Relaxed structures from a DFT study of an adlayer of CH3 on Al/Ir-terminated IrAl(110)

They can include metastable forms and reference structures, such as a clean host or a free molecule. Learned potentials proposed many of the starting structures, and made any amorphous part.

A slab (Al32C9H27Ir32), relaxed in rev-vdW-DF2 with the first 32 atoms held:
100
Lattice="10.4141 0 0 -3.4714 9.8185 0 0 0 22.5" pbc="T T F"
Ir 0.868 1.227 6
Al 3.471 1.227 6
Ir 6.075 1.227 6
Al 8.678 1.227 6
Al 0 3.682 6
Ir 2.603 3.682 6
Al 5.207 3.682 6
Ir 7.81 3.682 6
Ir -0.868 6.136 6
Al 1.736 6.136 6
Ir 4.339 6.136 6
Al 6.943 6.136 6
Al -1.736 8.591 6
Ir 0.868 8.591 6
Al 3.471 8.591 6
Ir 6.075 8.591 6
Al 0 0 8.126
Ir 2.603 0 8.126
Al 5.207 0 8.126
Ir 7.81 0 8.126
Ir -0.868 2.455 8.126
Al 1.736 2.455 8.126
Ir 4.339 2.455 8.126
Al 6.943 2.455 8.126
Al -1.736 4.909 8.126
Ir 0.868 4.909 8.126
Al 3.471 4.909 8.126
Ir 6.075 4.909 8.126
Ir -2.603 7.364 8.126
Al 0 7.364 8.126
Ir 2.603 7.364 8.126
Al 5.207 7.364 8.126
Ir 0.88 1.222 10.207
Ir 7.819 3.671 10.21
Ir 4.356 6.12 10.199
Ir -0.9 6.156 10.194
Ir 0.88 8.588 10.201
Ir 6.064 8.601 10.191
Al 3.484 1.239 10.324
Ir 6.066 1.244 10.253
Al 8.686 1.226 10.307
Al -0.006 3.689 10.295
Ir 2.6 3.674 10.251
Al 5.2 3.671 10.328
Al 1.728 6.139 10.283
Al 6.941 6.136 10.29
Al -1.737 8.597 10.284
Al 3.472 8.58 10.292
Al 0.009 0.005 12.394
Al 1.713 2.437 12.402
Ir -0.865 2.47 12.411
Al 6.964 2.457 12.392
Ir 0.854 4.934 12.353
Ir 6.069 4.942 12.401
Al 8.67 4.916 12.402
Al 3.478 4.952 12.372
Ir -2.582 7.372 12.353
Al -0.004 7.363 12.402
Ir 2.575 7.352 12.378
Al 5.208 7.352 12.386
Ir -0.865 9.803 12.394
Al 1.738 9.771 12.374
Ir 4.368 9.764 12.385
Ir 4.318 2.467 12.521
C 5.546 1.947 14.261
H 6.656 2.014 14.31
C 3.088 2.94 14.312
H 1.993 3.132 14.319
C 0.242 5.412 14.402
C 7.279 7.852 14.399
C 6.398 4.811 14.536
C 3.007 6.901 14.466
C -0.617 9.551 14.532
C 4.338 9.698 14.538
H 5.374 0.926 14.636
C -0.611 2.349 14.556
H -0.754 5.055 14.717
H 0.293 6.475 14.695
H 6.303 7.463 14.722
H -3.119 8.917 14.682
H 3.497 3.846 14.79
H 2.818 5.859 14.758
H 4.021 7.151 14.803
H 3.807 0.117 14.914
H -0.408 1.331 14.917
H 0.192 2.997 14.919
H 6.95 3.923 14.869
H 6.958 5.671 14.903
H -0.692 8.508 14.861
H 5.13 9.06 14.948
H 3.387 9.303 14.905
H 2.049 0.286 15.037
H 7.961 0.874 14.962
H 3.24 2.095 14.99
H 5.226 2.646 15.036
H 8.878 2.691 15.047
H 5.421 4.805 15.045
H 0.978 4.894 15.036
H -2.37 7.361 15.018
H 2.305 7.519 15.047

A slab (Al32C9H27Ir32), relaxed in rev-vdW-DF2 with the first 32 atoms held:
100
Lattice="10.4141 0 0 -3.4714 9.8185 0 0 0 22.5" pbc="T T F"
Ir 0.868 1.227 6
Al 3.471 1.227 6
Ir 6.075 1.227 6
Al 8.678 1.227 6
Al 0 3.682 6
Ir 2.603 3.682 6
Al 5.207 3.682 6
Ir 7.81 3.682 6
Ir -0.868 6.136 6
Al 1.736 6.136 6
Ir 4.339 6.136 6
Al 6.943 6.136 6
Al -1.736 8.591 6
Ir 0.868 8.591 6
Al 3.471 8.591 6
Ir 6.075 8.591 6
Al 0 0 8.126
Ir 2.603 0 8.126
Al 5.207 0 8.126
Ir 7.81 0 8.126
Ir -0.868 2.455 8.126
Al 1.736 2.455 8.126
Ir 4.339 2.455 8.126
Al 6.943 2.455 8.126
Al -1.736 4.909 8.126
Ir 0.868 4.909 8.126
Al 3.471 4.909 8.126
Ir 6.075 4.909 8.126
Ir -2.603 7.364 8.126
Al 0 7.364 8.126
Ir 2.603 7.364 8.126
Al 5.207 7.364 8.126
Ir 0.879 1.218 10.191
Ir 6.063 1.23 10.201
Ir 2.586 3.698 10.198
Ir 7.843 3.662 10.194
Ir -0.876 6.147 10.21
Ir 6.063 8.596 10.206
Al 3.471 1.239 10.292
Al 8.68 1.221 10.284
Al 0.003 3.682 10.29
Al 5.215 3.679 10.283
Al 1.743 6.147 10.328
Ir 4.343 6.144 10.251
Al 6.949 6.129 10.295
Al -1.744 8.592 10.307
Ir 0.876 8.575 10.253
Al 3.459 8.579 10.324
Al 5.204 0.046 12.375
Ir 7.807 0.015 12.394
Ir 2.574 0.054 12.385
Ir 9.525 2.446 12.354
Al 1.734 2.467 12.386
Ir 4.368 2.466 12.377
Al 6.947 2.456 12.402
Al -1.726 4.902 12.402
Ir 0.876 4.877 12.401
Al 3.466 4.866 12.371
Ir 6.089 4.885 12.353
Ir 7.807 7.348 12.411
Al -0.022 7.361 12.392
Al 5.229 7.381 12.403
Al 6.933 9.813 12.394
Ir 2.625 7.352 12.521
H 4.954 6.693 14.319
C 3.858 6.885 14.312
H 0.287 7.795 14.31
C 1.396 7.87 14.261
C -0.34 1.965 14.401
C 6.698 4.407 14.403
C 2.605 0.117 14.537
C 7.551 0.272 14.53
C 3.934 2.917 14.465
C 0.559 5.006 14.538
C 7.559 7.467 14.557
H 1.561 8.892 14.635
H 10.047 0.9 14.684
H 0.639 2.345 14.724
H 6.646 3.344 14.696
H 7.693 4.764 14.718
H 2.921 2.661 14.802
H 4.116 3.961 14.756
H 3.453 5.978 14.791
H 3.553 0.52 14.905
H 7.629 1.316 14.858
H 0.022 4.134 14.91
H -0.013 5.882 14.87
H 6.756 6.818 14.921
H 7.357 8.484 14.92
H 3.124 9.712 14.91
H 1.808 0.747 14.95
H 4.639 2.304 15.046
H 9.313 2.463 15.019
H 5.96 4.925 15.036
H 1.538 5.037 15.041
H -1.929 7.125 15.046
H 1.721 7.175 15.037
H 3.705 7.73 14.988
H -1.009 8.939 14.96
H 4.881 9.535 15.039

A slab (Al32C10H30Ir32), relaxed in rev-vdW-DF2 with the first 32 atoms held:
104
Lattice="10.4141 0 0 -3.4714 9.8185 0 0 0 22.5" pbc="T T F"
Ir 0.868 1.227 6
Al 3.471 1.227 6
Ir 6.075 1.227 6
Al 8.678 1.227 6
Al 0 3.682 6
Ir 2.603 3.682 6
Al 5.207 3.682 6
Ir 7.81 3.682 6
Ir -0.868 6.136 6
Al 1.736 6.136 6
Ir 4.339 6.136 6
Al 6.943 6.136 6
Al -1.736 8.591 6
Ir 0.868 8.591 6
Al 3.471 8.591 6
Ir 6.075 8.591 6
Al 0 0 8.126
Ir 2.603 0 8.126
Al 5.207 0 8.126
Ir 7.81 0 8.126
Ir -0.868 2.455 8.126
Al 1.736 2.455 8.126
Ir 4.339 2.455 8.126
Al 6.943 2.455 8.126
Al -1.736 4.909 8.126
Ir 0.868 4.909 8.126
Al 3.471 4.909 8.126
Ir 6.075 4.909 8.126
Ir -2.603 7.364 8.126
Al 0 7.364 8.126
Ir 2.603 7.364 8.126
Al 5.207 7.364 8.126
Ir 0.887 1.234 10.239
Ir 6.056 1.22 10.239
Ir 7.797 3.691 10.181
Ir 4.348 6.121 10.204
Ir -0.876 6.152 10.204
Ir 6.088 8.581 10.181
Al 8.678 1.227 10.259
Al -0.008 3.696 10.282
Ir 2.623 3.68 10.252
Al 5.199 3.664 10.309
Al 1.736 6.136 10.308
Al 6.943 6.136 10.27
Al -1.727 8.609 10.309
Ir 0.848 8.593 10.252
Al 3.48 8.576 10.282
Al 3.471 1.227 10.352
Ir 7.847 0.001 12.336
Al 6.981 2.459 12.341
Ir 9.511 2.454 12.336
Al 6.905 9.813 12.34
Al 1.693 2.47 12.374
Al -1.73 4.933 12.376
Ir 0.83 4.905 12.399
Al 3.474 4.929 12.406
Ir 6.114 4.902 12.37
Al -0.002 7.343 12.406
Al 5.201 7.339 12.376
Ir 2.642 7.367 12.399
Ir 7.771 7.37 12.371
Al 1.779 9.803 12.373
Ir 4.366 2.463 12.528
Ir -0.894 9.809 12.528
H 5.659 0.419 14.312
C 1.734 1.016 14.296
C 5.208 1.436 14.296
H 1.284 2.033 14.312
C 3.647 3.599 14.299
H 3.39 4.686 14.348
H 0.082 7.586 14.348
C -0.176 8.673 14.298
C 8.994 2.714 14.426
C 4.891 9.559 14.426
C 6.444 4.744 14.497
C 7.439 7.529 14.496
C 0.753 4.862 14.555
C 2.719 7.41 14.555
H 9.29 0.238 14.734
H 8.066 2.217 14.734
H 0.932 0.419 14.754
H 6.01 2.034 14.755
H 2.781 3.132 14.775
H 8.929 3.752 14.768
H 7.404 5.15 14.828
H 6.479 7.123 14.827
H 4.956 8.521 14.768
H 0.688 9.141 14.775
H 6.4 3.718 14.872
H 0.61 3.846 14.931
H 2.863 8.426 14.932
H -2.93 8.554 14.872
H 7.558 0.218 15.006
H 2.564 1.056 15.01
H 4.378 1.396 15.009
H -0.616 2.237 15.006
H 4.493 3.539 14.982
H 1.674 5.248 14.992
H 5.659 5.32 15.008
H -0.077 5.465 14.963
H 3.549 6.807 14.963
H -2.191 6.952 15.008
H 1.797 7.025 14.992
H -1.023 8.732 14.981

A slab (Al32C10H30Ir32), relaxed in rev-vdW-DF2 with the first 32 atoms held:
104
Lattice="10.4141 0 0 -3.4714 9.8185 0 0 0 22.5" pbc="T T F"
Ir 0.868 1.227 6
Al 3.471 1.227 6
Ir 6.075 1.227 6
Al 8.678 1.227 6
Al 0 3.682 6
Ir 2.603 3.682 6
Al 5.207 3.682 6
Ir 7.81 3.682 6
Ir -0.868 6.136 6
Al 1.736 6.136 6
Ir 4.339 6.136 6
Al 6.943 6.136 6
Al -1.736 8.591 6
Ir 0.868 8.591 6
Al 3.471 8.591 6
Ir 6.075 8.591 6
Al 0 0 8.126
Ir 2.603 0 8.126
Al 5.207 0 8.126
Ir 7.81 0 8.126
Ir -0.868 2.455 8.126
Al 1.736 2.455 8.126
Ir 4.339 2.455 8.126
Al 6.943 2.455 8.126
Al -1.736 4.909 8.126
Ir 0.868 4.909 8.126
Al 3.471 4.909 8.126
Ir 6.075 4.909 8.126
Ir -2.603 7.364 8.126
Al 0 7.364 8.126
Ir 2.603 7.364 8.126
Al 5.207 7.364 8.126
Ir 0.883 1.219 10.182
Ir 2.623 3.687 10.243
Ir 7.791 3.676 10.242
Ir -0.882 6.145 10.182
Ir 0.849 8.615 10.198
Ir 6.094 8.567 10.198
Al 3.482 1.249 10.311
Ir 6.062 1.228 10.251
Al 8.689 1.212 10.28
Al 0 3.682 10.264
Ir 4.351 6.136 10.252
Al 6.932 6.115 10.311
Al 1.725 6.152 10.281
Al -1.736 8.591 10.27
Al 3.471 8.591 10.301
Al 5.207 3.682 10.356
Al 1.7 2.449 12.345
Ir -0.834 2.453 12.341
Al -1.701 4.915 12.345
Ir 0.832 4.909 12.343
Ir 2.573 0.007 12.372
Ir 7.845 0.004 12.377
Al 6.986 2.439 12.379
Al 3.427 4.924 12.38
Ir -2.572 7.359 12.371
Al -0.001 7.386 12.364
Ir 2.568 7.359 12.378
Al 5.204 7.378 12.401
Al 1.738 9.804 12.401
Al 6.943 9.797 12.365
Ir 4.325 2.443 12.535
Ir 6.091 4.922 12.536
H 5.431 0.247 14.344
C 5.093 1.31 14.304
H 7.409 2.911 14.321
C 3.467 3.442 14.307
C 6.953 3.925 14.308
H 3.012 4.456 14.322
C 5.327 6.056 14.306
H 4.98 7.117 14.344
C -0.316 2.193 14.43
C 0.325 5.152 14.436
C 2.278 0.152 14.502
C -2.263 7.209 14.5
C 2.145 7.555 14.493
C 4.79 9.624 14.493
H 0.545 2.791 14.748
H -0.121 1.17 14.754
H 5.932 1.826 14.781
H 2.664 2.84 14.759
H -0.532 4.549 14.753
H 7.756 4.527 14.759
H 4.494 5.535 14.788
H 0.126 6.173 14.765
H -1.307 7.616 14.837
H 1.096 7.748 14.765
H 5.837 9.418 14.767
H -2.148 9.561 14.842
H 2.323 1.177 14.881
H 8.105 6.184 14.878
H 2.71 8.373 14.944
H 4.214 8.814 14.944
H 7.987 0.739 15.005
H 4.245 1.323 14.988
H 9.235 2.547 15.015
H 4.294 3.48 15.026
H 6.127 3.886 15.028
H 1.191 4.8 15.018
H 6.178 6.051 14.986
H 2.43 6.626 15.005
H 7.362 7.785 15.006
H -0.402 9.396 15.004

A slab (Al32C10H30Ir32), relaxed in rev-vdW-DF2 with the first 32 atoms held:
104
Lattice="10.4141 0 0 -3.4714 9.8185 0 0 0 22.5" pbc="T T F"
Ir 0.868 1.227 6
Al 3.471 1.227 6
Ir 6.075 1.227 6
Al 8.678 1.227 6
Al 0 3.682 6
Ir 2.603 3.682 6
Al 5.207 3.682 6
Ir 7.81 3.682 6
Ir -0.868 6.136 6
Al 1.736 6.136 6
Ir 4.339 6.136 6
Al 6.943 6.136 6
Al -1.736 8.591 6
Ir 0.868 8.591 6
Al 3.471 8.591 6
Ir 6.075 8.591 6
Al 0 0 8.126
Ir 2.603 0 8.126
Al 5.207 0 8.126
Ir 7.81 0 8.126
Ir -0.868 2.455 8.126
Al 1.736 2.455 8.126
Ir 4.339 2.455 8.126
Al 6.943 2.455 8.126
Al -1.736 4.909 8.126
Ir 0.868 4.909 8.126
Al 3.471 4.909 8.126
Ir 6.075 4.909 8.126
Ir -2.603 7.364 8.126
Al 0 7.364 8.126
Ir 2.603 7.364 8.126
Al 5.207 7.364 8.126
Ir 0.887 1.235 10.239
Ir 6.055 1.221 10.239
Ir 7.797 3.692 10.181
Ir 4.347 6.121 10.204
Ir -0.877 6.153 10.204
Ir 6.087 8.582 10.181
Al 8.678 1.227 10.259
Al -0.008 3.697 10.282
Ir 2.623 3.68 10.252
Al 5.198 3.665 10.309
Al 1.735 6.137 10.308
Al 6.942 6.137 10.269
Al -1.728 8.61 10.309
Ir 0.847 8.594 10.252
Al 3.479 8.577 10.282
Al 3.471 1.228 10.351
Ir 7.845 0.001 12.337
Al 6.98 2.46 12.34
Ir 9.51 2.455 12.336
Al 6.904 9.814 12.34
Al 1.691 2.47 12.373
Al -1.73 4.934 12.377
Ir 0.829 4.907 12.399
Al 3.473 4.93 12.406
Ir 6.114 4.903 12.37
Al -0.004 7.345 12.406
Al 5.2 7.34 12.377
Ir 2.64 7.368 12.399
Ir 7.77 7.37 12.37
Al 1.778 9.804 12.373
Ir 4.365 2.464 12.527
Ir -0.896 9.81 12.527
H 5.654 0.421 14.314
C 1.732 1.019 14.295
C 5.205 1.439 14.296
H 1.283 2.037 14.312
C 3.647 3.602 14.297
H 3.387 4.689 14.347
H 0.081 7.588 14.348
C -0.18 8.674 14.299
C 8.993 2.717 14.425
C 4.885 9.564 14.428
C 6.444 4.746 14.496
C 7.432 7.533 14.494
C 0.753 4.864 14.555
C 2.715 7.412 14.555
H 9.284 0.243 14.737
H 8.064 2.221 14.733
H 0.929 0.423 14.753
H 6.008 2.035 14.755
H 2.783 3.133 14.775
H 8.929 3.755 14.766
H 7.403 5.153 14.828
H 6.472 7.128 14.824
H 4.949 8.526 14.771
H 0.682 9.144 14.778
H 6.4 3.721 14.873
H 0.609 3.847 14.932
H 2.857 8.429 14.932
H -2.938 8.559 14.87
H 7.551 0.223 15.007
H 2.563 1.058 15.009
H 4.375 1.4 15.01
H -0.618 2.239 15.005
H 4.494 3.545 14.979
H 1.675 5.248 14.992
H 5.659 5.323 15.007
H -0.076 5.467 14.963
H 3.547 6.811 14.963
H -2.199 6.956 15.008
H 1.795 7.026 14.993
H -1.029 8.731 14.979

A slab (Al32C10H30Ir32), relaxed in rev-vdW-DF2 with the first 32 atoms held:
104
Lattice="10.4141 0 0 -3.4714 9.8185 0 0 0 22.5" pbc="T T F"
Ir 0.868 1.227 6
Al 3.471 1.227 6
Ir 6.075 1.227 6
Al 8.678 1.227 6
Al 0 3.682 6
Ir 2.603 3.682 6
Al 5.207 3.682 6
Ir 7.81 3.682 6
Ir -0.868 6.136 6
Al 1.736 6.136 6
Ir 4.339 6.136 6
Al 6.943 6.136 6
Al -1.736 8.591 6
Ir 0.868 8.591 6
Al 3.471 8.591 6
Ir 6.075 8.591 6
Al 0 0 8.126
Ir 2.603 0 8.126
Al 5.207 0 8.126
Ir 7.81 0 8.126
Ir -0.868 2.455 8.126
Al 1.736 2.455 8.126
Ir 4.339 2.455 8.126
Al 6.943 2.455 8.126
Al -1.736 4.909 8.126
Ir 0.868 4.909 8.126
Al 3.471 4.909 8.126
Ir 6.075 4.909 8.126
Ir -2.603 7.364 8.126
Al 0 7.364 8.126
Ir 2.603 7.364 8.126
Al 5.207 7.364 8.126
Ir 0.878 1.224 10.188
Ir 6.063 1.24 10.247
Ir 2.604 3.682 10.243
Ir 7.833 3.66 10.194
Ir 4.339 6.136 10.243
Ir -0.891 6.159 10.194
Ir 0.88 8.578 10.247
Ir 6.066 8.594 10.188
Al 8.683 1.216 10.285
Al 3.482 1.252 10.315
Al -0.008 3.686 10.278
Al 5.21 3.671 10.313
Al 1.732 6.147 10.313
Al 6.95 6.132 10.278
Al -1.74 8.602 10.285
Al 3.461 8.566 10.315
Al 5.207 0.001 12.344
Al 0 0.001 12.368
Ir 2.581 0.052 12.38
Ir 9.528 2.448 12.362
Al 1.702 2.453 12.369
Al 6.974 2.452 12.385
Al -1.737 4.91 12.385
Ir 0.819 4.902 12.365
Al 3.47 4.909 12.35
Ir 6.121 4.916 12.365
Ir -2.587 7.372 12.364
Al -0.032 7.367 12.386
Al 5.24 7.366 12.37
Ir 4.362 9.768 12.379
Ir 4.341 2.503 12.53
Ir 2.602 7.316 12.529
C 5.533 1.919 14.269
H 6.639 1.856 14.282
C 3.246 3.171 14.334
H 2.214 3.558 14.29
H 4.743 6.286 14.291
C 3.705 6.657 14.332
C 1.409 7.89 14.271
H 0.303 7.958 14.283
C -0.382 2.073 14.443
C 7.337 7.739 14.449
C 2.556 0.097 14.532
C 6.698 4.67 14.456
C 0.243 5.143 14.457
C 4.393 9.722 14.531
H 5.246 0.932 14.665
H -0.313 1.018 14.739
H 7.197 3.733 14.734
H -0.26 6.078 14.735
H 7.268 8.794 14.746
H 1.701 8.873 14.673
H 0.543 2.557 14.784
H 3.832 3.965 14.82
H -0.415 4.34 14.798
H 7.36 5.47 14.798
H 3.132 5.85 14.814
H 6.414 7.255 14.793
H 3.507 0.462 14.932
H 1.764 0.744 14.933
H 5.183 9.074 14.932
H 3.442 9.36 14.933
H 8.037 0.897 14.951
H 3.241 2.312 15.009
H 9.211 2.506 15.036
H 5.303 2.651 15.045
H 1.635 7.15 15.041
H -2.253 7.306 15.037
H 3.694 7.512 15.012
H -1.085 8.922 14.954
H 5.774 4.729 15.057
H 1.166 5.088 15.059

A slab (Al32C11H33Ir32), relaxed in rev-vdW-DF2 with the first 32 atoms held:
108
Lattice="10.4141 0 0 -3.4714 9.8185 0 0 0 22.5" pbc="T T F"
Ir 0.868 1.227 6
Al 3.471 1.227 6
Ir 6.075 1.227 6
Al 8.678 1.227 6
Al 0 3.682 6
Ir 2.603 3.682 6
Al 5.207 3.682 6
Ir 7.81 3.682 6
Ir -0.868 6.136 6
Al 1.736 6.136 6
Ir 4.339 6.136 6
Al 6.943 6.136 6
Al -1.736 8.591 6
Ir 0.868 8.591 6
Al 3.471 8.591 6
Ir 6.075 8.591 6
Al 0 0 8.126
Ir 2.603 0 8.126
Al 5.207 0 8.126
Ir 7.81 0 8.126
Ir -0.868 2.455 8.126
Al 1.736 2.455 8.126
Ir 4.339 2.455 8.126
Al 6.943 2.455 8.126
Al -1.736 4.909 8.126
Ir 0.868 4.909 8.126
Al 3.471 4.909 8.126
Ir 6.075 4.909 8.126
Ir -2.603 7.364 8.126
Al 0 7.364 8.126
Ir 2.603 7.364 8.126
Al 5.207 7.364 8.126
Ir 0.87 1.247 10.229
Ir 7.82 3.652 10.232
Ir -0.886 6.149 10.175
Ir 4.32 6.128 10.229
Ir 0.9 8.591 10.23
Ir 6.075 8.591 10.173
Al 3.489 1.242 10.338
Ir 6.068 1.233 10.261
Al 8.698 1.226 10.295
Al -0.009 3.681 10.288
Ir 2.615 3.674 10.254
Al 5.199 3.661 10.338
Al 1.733 6.144 10.289
Al 6.942 6.13 10.26
Al -1.729 8.594 10.259
Al 3.48 8.572 10.294
Al -1.721 4.941 12.338
Ir 0.852 4.917 12.339
Ir -2.564 7.337 12.321
Al -0.025 7.341 12.336
Al 5.268 7.351 12.332
Al -3.44 9.765 12.331
Al 1.737 2.438 12.379
Al 6.976 2.443 12.374
Al 3.489 4.913 12.38
Ir 6.116 4.937 12.375
Ir -0.879 9.77 12.374
Al 1.758 9.789 12.368
Ir 4.425 9.755 12.361
Ir -0.847 2.451 12.475
Ir 2.613 7.341 12.475
Ir 4.339 2.455 12.607
H 6.286 1.098 14.235
C 8.355 2.821 14.246
H 7.284 3.071 14.232
C 1.866 8.375 14.238
H 1.31 9.323 14.226
H 1.438 1.861 14.259
C 0.362 2.098 14.255
H 3.903 5.37 14.27
C 3.314 6.302 14.262
C 5.396 1.722 14.362
H 2.443 3.776 14.39
C 0.235 5.338 14.389
C 7.285 7.741 14.365
C 3.34 3.145 14.452
C 6.247 5.024 14.526
C -0.898 9.607 14.524
C 4.701 9.553 14.498
H -0.799 5.087 14.666
H 0.322 6.384 14.707
H 6.303 7.374 14.669
H -3.098 8.789 14.669
H 9.14 0.107 14.847
H -0.048 1.23 14.787
H 8.755 3.682 14.791
H 3.98 6.979 14.811
H 1.155 7.742 14.778
H 4.669 8.514 14.84
H 8.458 1.95 14.892
H 0.242 2.97 14.901
H 7.26 5.252 14.876
H 2.438 6.11 14.887
H 2.72 8.538 14.894
H -0.79 8.572 14.868
H 1.654 0.157 14.985
H 3.377 0.364 14.99
H 4.704 1.157 14.99
H 3.075 2.256 15.033
H 5.691 2.567 14.987
H 4.082 3.696 15.04
H 5.951 4.082 14.994
H 5.601 5.781 14.977
H -2.388 7.211 14.98
H 7.413 0.269 15.086
H 0.887 4.759 15.063

A slab (Al32C11H33Ir32), relaxed in rev-vdW-DF2 with the first 32 atoms held:
108
Lattice="10.4141 0 0 -3.4714 9.8185 0 0 0 22.5" pbc="T T F"
Ir 0.868 1.227 6
Al 3.471 1.227 6
Ir 6.075 1.227 6
Al 8.678 1.227 6
Al 0 3.682 6
Ir 2.603 3.682 6
Al 5.207 3.682 6
Ir 7.81 3.682 6
Ir -0.868 6.136 6
Al 1.736 6.136 6
Ir 4.339 6.136 6
Al 6.943 6.136 6
Al -1.736 8.591 6
Ir 0.868 8.591 6
Al 3.471 8.591 6
Ir 6.075 8.591 6
Al 0 0 8.126
Ir 2.603 0 8.126
Al 5.207 0 8.126
Ir 7.81 0 8.126
Ir -0.868 2.455 8.126
Al 1.736 2.455 8.126
Ir 4.339 2.455 8.126
Al 6.943 2.455 8.126
Al -1.736 4.909 8.126
Ir 0.868 4.909 8.126
Al 3.471 4.909 8.126
Ir 6.075 4.909 8.126
Ir -2.603 7.364 8.126
Al 0 7.364 8.126
Ir 2.603 7.364 8.126
Al 5.207 7.364 8.126
Ir 0.855 1.236 10.202
Ir 6.065 1.247 10.226
Ir 2.613 3.66 10.229
Ir 7.814 3.682 10.193
Ir -0.89 6.142 10.235
Ir 4.331 6.147 10.227
Ir 0.874 8.578 10.229
Ir 6.101 8.59 10.232
Al 3.473 1.238 10.29
Al 8.678 1.228 10.296
Al -0.003 3.681 10.294
Al 5.203 3.672 10.288
Al 1.741 6.141 10.291
Al 6.953 6.148 10.298
Al -1.745 8.589 10.302
Al 3.464 8.581 10.288
Al 5.21 0.001 12.321
Al 3.474 4.905 12.325
Al 5.201 7.36 12.331
Al -0.004 0.038 12.394
Ir 2.608 0.019 12.363
Al 1.702 2.443 12.385
Al 6.966 2.461 12.367
Ir 9.543 2.455 12.412
Ir 0.884 4.928 12.368
Ir 6.093 4.89 12.352
Al 8.68 4.893 12.377
Al 0.01 7.364 12.352
Ir 4.31 9.784 12.363
Ir 4.337 2.458 12.478
Ir -2.606 7.383 12.5
Ir 2.597 7.352 12.472
C 5.55 1.96 14.22
C 3.133 2.902 14.239
C 3.763 6.655 14.179
C 1.459 7.934 14.238
H 0.401 8.227 14.198
H 6.658 1.931 14.254
H 2.027 2.808 14.296
H -1.46 5.328 14.297
C -1.778 6.391 14.257
H 4.852 6.81 14.261
C 7.01 8.409 14.264
H 6.667 9.468 14.312
H 3.699 5.585 14.434
C 2.581 0.07 14.522
C 9.264 2.657 14.548
C 6.135 4.84 14.506
C 0.994 4.905 14.521
C 4.332 9.668 14.515
H 5.276 0.971 14.614
H 3.308 3.903 14.649
H -0.91 6.924 14.665
H 6.167 7.868 14.706
H 1.937 8.804 14.715
H 3.526 0.445 14.926
H 8.594 0.471 14.937
H 1.772 0.693 14.932
H 8.294 2.304 14.911
H -1.042 3.681 14.912
H 0.848 3.906 14.935
H 6.958 4.239 14.918
H 5.203 4.435 14.91
H 1.956 5.263 14.895
H 6.234 5.843 14.931
H 1.517 7.107 14.945
H 4.495 8.661 14.892
H 6.872 0.182 14.984
H 3.459 2.197 15
H 5.295 2.688 14.987
H 0.238 5.534 14.998
H 7.855 6.433 15.014
H 3.354 7.181 15.045
H -2.603 8.385 14.996
H -1.017 8.894 14.958
H -0.382 2.057 15.067

A slab (Al32C11H33Ir32), relaxed in rev-vdW-DF2 with the first 32 atoms held:
108
Lattice="10.4141 0 0 -3.4714 9.8185 0 0 0 22.5" pbc="T T F"
Ir 0.868 1.227 6
Al 3.471 1.227 6
Ir 6.075 1.227 6
Al 8.678 1.227 6
Al 0 3.682 6
Ir 2.603 3.682 6
Al 5.207 3.682 6
Ir 7.81 3.682 6
Ir -0.868 6.136 6
Al 1.736 6.136 6
Ir 4.339 6.136 6
Al 6.943 6.136 6
Al -1.736 8.591 6
Ir 0.868 8.591 6
Al 3.471 8.591 6
Ir 6.075 8.591 6
Al 0 0 8.126
Ir 2.603 0 8.126
Al 5.207 0 8.126
Ir 7.81 0 8.126
Ir -0.868 2.455 8.126
Al 1.736 2.455 8.126
Ir 4.339 2.455 8.126
Al 6.943 2.455 8.126
Al -1.736 4.909 8.126
Ir 0.868 4.909 8.126
Al 3.471 4.909 8.126
Ir 6.075 4.909 8.126
Ir -2.603 7.364 8.126
Al 0 7.364 8.126
Ir 2.603 7.364 8.126
Al 5.207 7.364 8.126
Ir 0.87 1.248 10.229
Ir 7.821 3.652 10.23
Ir -0.885 6.149 10.175
Ir 4.321 6.128 10.229
Ir 0.899 8.592 10.232
Ir 6.075 8.591 10.173
Al 3.488 1.242 10.338
Ir 6.067 1.232 10.261
Al 8.698 1.226 10.294
Al -0.008 3.682 10.288
Ir 2.615 3.674 10.254
Al 5.199 3.661 10.338
Al 1.734 6.146 10.288
Al 6.942 6.13 10.259
Al -1.73 8.595 10.259
Al 3.479 8.573 10.295
Al -1.722 4.941 12.336
Ir 0.855 4.922 12.339
Ir -2.566 7.336 12.321
Al -0.025 7.34 12.338
Al 5.268 7.352 12.331
Al -3.44 9.766 12.332
Al 1.737 2.437 12.38
Al 6.978 2.444 12.369
Al 3.487 4.914 12.379
Ir 6.116 4.936 12.374
Ir -0.881 9.771 12.375
Al 1.757 9.791 12.374
Ir 4.427 9.758 12.361
Ir -0.843 2.453 12.475
Ir 2.614 7.345 12.475
Ir 4.339 2.455 12.607
H 6.268 1.073 14.235
C 8.347 2.813 14.238
H 7.268 3.024 14.226
C 1.861 8.367 14.246
H 1.269 9.293 14.231
H 1.444 1.893 14.27
C 0.369 2.138 14.262
H 3.929 5.388 14.259
C 3.345 6.322 14.256
C 5.382 1.704 14.362
H 2.46 3.801 14.39
C 0.249 5.362 14.388
C 7.281 7.734 14.366
C 3.354 3.166 14.452
C 6.263 5.009 14.525
C -0.918 9.618 14.526
C 4.71 9.565 14.498
H -0.718 4.948 14.701
H 0.159 6.421 14.669
H 6.303 7.355 14.67
H 7.3 8.781 14.67
H 9.15 0.123 14.84
H -0.047 1.283 14.81
H 8.709 3.692 14.779
H 4.024 6.999 14.79
H 1.183 7.704 14.792
H 4.682 8.528 14.846
H 8.475 1.953 14.893
H 0.256 3.027 14.887
H 7.274 5.252 14.869
H 2.481 6.141 14.899
H -0.795 8.587 14.876
H 2.717 8.561 14.89
H 1.624 0.157 14.977
H 3.343 0.392 14.994
H 4.685 1.144 14.987
H 3.082 2.282 15.039
H 5.685 2.545 14.99
H 4.103 3.712 15.034
H 5.987 4.06 14.99
H 5.608 5.754 14.984
H -2.386 7.211 14.98
H 7.424 0.284 15.085
H 1.002 4.923 15.063
